Relaxed point defects in Ca4Pd3Cu (Pmm2)

Each is one defect in a periodic cell, named by the atoms that it adds and removes. Nearby atoms may have rearranged, and its site needn't be the most stable one. Unless it was free, the lattice is the bulk crystal's, which may come from another functional.

One interstitial Be atom (BeCa32Cu8Pd24), relaxed in r2SCAN with the lattice free:
65
Lattice="-8.0389 -8.6112 0 8.0389 0 -10.85 16.0779 -17.2224 -21.7001" pbc="T T T"
Pd 22.026 -17.282 -30.358
Pd 17.731 -21.541 -30.081
Be 16.08 -21.541 -28.374
Ca 18.108 -17.296 -27.091
Ca 13.768 -21.541 -26.97
Pd 16.08 -19.671 -26.679
Pd 11.946 -23.717 -26.398
Pd 16.08 -17.42 -24.842
Pd 11.911 -21.541 -24.641
Ca 9.994 -23.745 -24.096
Ca 14.037 -19.436 -24.107
Ca 9.994 -19.337 -24.096
Ca 14.128 -15.134 -24.096
Ca 8.041 -21.541 -21.7
Ca 11.989 -21.541 -21.662
Ca 12.061 -17.236 -21.723
Ca 12.133 -12.93 -21.662
Cu 10.082 -15.045 -20.874
Cu 10.027 -19.406 -20.821
Cu 14.095 -15.065 -20.821
Cu 14.095 -10.795 -20.821
Pd 10.134 -17.189 -19.508
Pd 10.05 -12.93 -19.456
Pd 13.987 -8.577 -19.508
Pd 6.391 -21.541 -19.231
Ca 8.041 -19.052 -18.691
Ca 8.041 -15.086 -18.593
Ca 12.079 -15.051 -18.577
Ca 12.079 -10.809 -18.577
Ca 6.014 -17.296 -16.241
Ca 6.103 -12.93 -16.227
Ca 9.98 -12.93 -16.227
Ca 10.069 -8.564 -16.241
Pd 8.041 -15.156 -15.577
Pd 8.041 -10.704 -15.577
Pd 3.907 -19.365 -15.548
Pd 4.137 -15.106 -15.548
Pd 8.041 -8.44 -13.992
Pd 8.041 -12.93 -13.879
Pd 4.022 -17.236 -13.837
Pd 4.172 -12.93 -13.791
Ca 2.046 -15.035 -13.257
Ca 2.046 -10.825 -13.257
Ca 5.998 -6.424 -13.257
Ca 6.089 -10.726 -13.246
Ca 4.022 -8.624 -10.873
Ca 8.041 -8.533 -10.887
Ca 8.041 -0.104 -10.887
Ca 0.002 -12.93 -10.848
Cu 2.043 -10.815 -10.024
Cu 1.988 -6.454 -9.971
Cu 6.001 -6.433 -10.024
Cu 6.001 -2.204 -10.024
Pd 2.095 -8.671 -8.658
Pd 6.032 -4.319 -8.606
Ca 0.002 -6.808 -7.841
Ca 0.002 -10.774 -7.743
Ca 4.004 -6.44 -7.727
Ca 4.004 -2.198 -7.727
Ca -2.025 -8.564 -5.391
Ca 2.315 -4.319 -5.27
Pd 0.002 -6.189 -4.979
Pd -3.902 -10.754 -4.698
Pd -4.017 -8.624 -2.987
Pd 0.002 -4.319 -2.991
